Relaxed crystal structures

Sr2MnTiO5 (Ima2), relaxed in r2SCAN+U:
{"group": "Ima2", "cell": {"a": 15.899, "b": 5.599, "c": 5.548}, "sites": [["Sr", "8c", 0.113, 0.0101, 0], ["Mn", "4b", 0.25, 0.5572, 0.028], ["Ti", "4a", 0, 0, 0.4986], ["O", "4b", 0.25, 0.6088, 0.3879], ["O", "8c", 0.0069, 0.7464, 0.2439], ["O", "8c", 0.1241, 0.0329, 0.4828]]}

Mg2MnTiO5 (Ima2), relaxed in r2SCAN+U:
{"group": "Ima2", "cell": {"a": 13.562, "b": 5.365, "c": 5.641}, "sites": [["Mg", "8c", 0.1254, 0.0428, 0], ["Mn", "4b", 0.25, 0.552, 0.0159], ["Ti", "4a", 0, 0, 0.4115], ["O", "4b", 0.25, 0.5958, 0.3785], ["O", "8c", 0.0334, 0.7644, 0.1034], ["O", "8c", 0.1328, 0.1232, 0.3486]]}

Ba2MnTiO5 (Ima2), relaxed in r2SCAN+U:
{"group": "Ima2", "cell": {"a": 15.652, "b": 5.783, "c": 5.842}, "sites": [["Ba", "8c", 0.1242, -0.01, 0], ["Mn", "4b", 0.25, 0.5226, -0.0075], ["Ti", "4a", 0, 0, 0.5177], ["O", "4b", 0.25, 0.7432, 0.2478], ["O", "8c", 0.0084, 0.7414, 0.2313], ["O", "8c", 0.1241, 0.0405, 0.4846]]}

Ra2MnTiO5 (Ima2), relaxed in r2SCAN+U:
{"group": "Ima2", "cell": {"a": 15.71, "b": 5.971, "c": 6.034}, "sites": [["Ra", "8c", 0.1244, -0.006, 0], ["Mn", "4b", 0.25, 0.5353, -0.0106], ["Ti", "4a", 0, 0, 0.5243], ["O", "4b", 0.25, 0.7419, 0.2452], ["O", "8c", 0.0071, 0.7343, 0.2234], ["O", "8c", 0.1231, 0.033, 0.4783]]}

Ca2MnTiO5 (Ima2), relaxed in r2SCAN+U:
{"group": "Ima2", "cell": {"a": 15.048, "b": 5.585, "c": 5.446}, "sites": [["Ca", "8c", 0.1135, 0.0213, 0], ["Mn", "4b", 0.25, 0.5583, 0.0261], ["Ti", "4a", 0, 0, 0.488], ["O", "4b", 0.25, 0.5971, 0.4003], ["O", "8c", 0.0174, 0.7436, 0.2263], ["O", "8c", 0.1265, 0.0697, 0.448]]}

Ba2MnTiO5 (Ima2), relaxed in r2SCANh:
{"group": "Ima2", "cell": {"a": 15.556, "b": 5.769, "c": 5.828}, "sites": [["Ba", "8c", 0.1244, -0.0088, 0], ["Mn", "4b", 0.25, 0.5235, -0.0081], ["Ti", "4a", 0, 0, 0.5195], ["O", "4b", 0.25, 0.7438, 0.2466], ["O", "8c", 0.0077, 0.7407, 0.2302], ["O", "8c", 0.1244, 0.0372, 0.4843]]}

Ba2MgTiO5 (Ima2), relaxed in r2SCAN+U:
{"group": "Ima2", "cell": {"a": 15.169, "b": 5.944, "c": 5.975}, "sites": [["Ba", "8c", 0.123, -0.0052, 0], ["Mg", "4b", 0.25, 0.5591, -0.0088], ["Ti", "4a", 0, 0, 0.5185], ["O", "4b", 0.25, 0.7183, 0.2636], ["O", "8c", 0.0115, 0.7329, 0.2224], ["O", "8c", 0.1262, 0.0547, 0.4676]]}
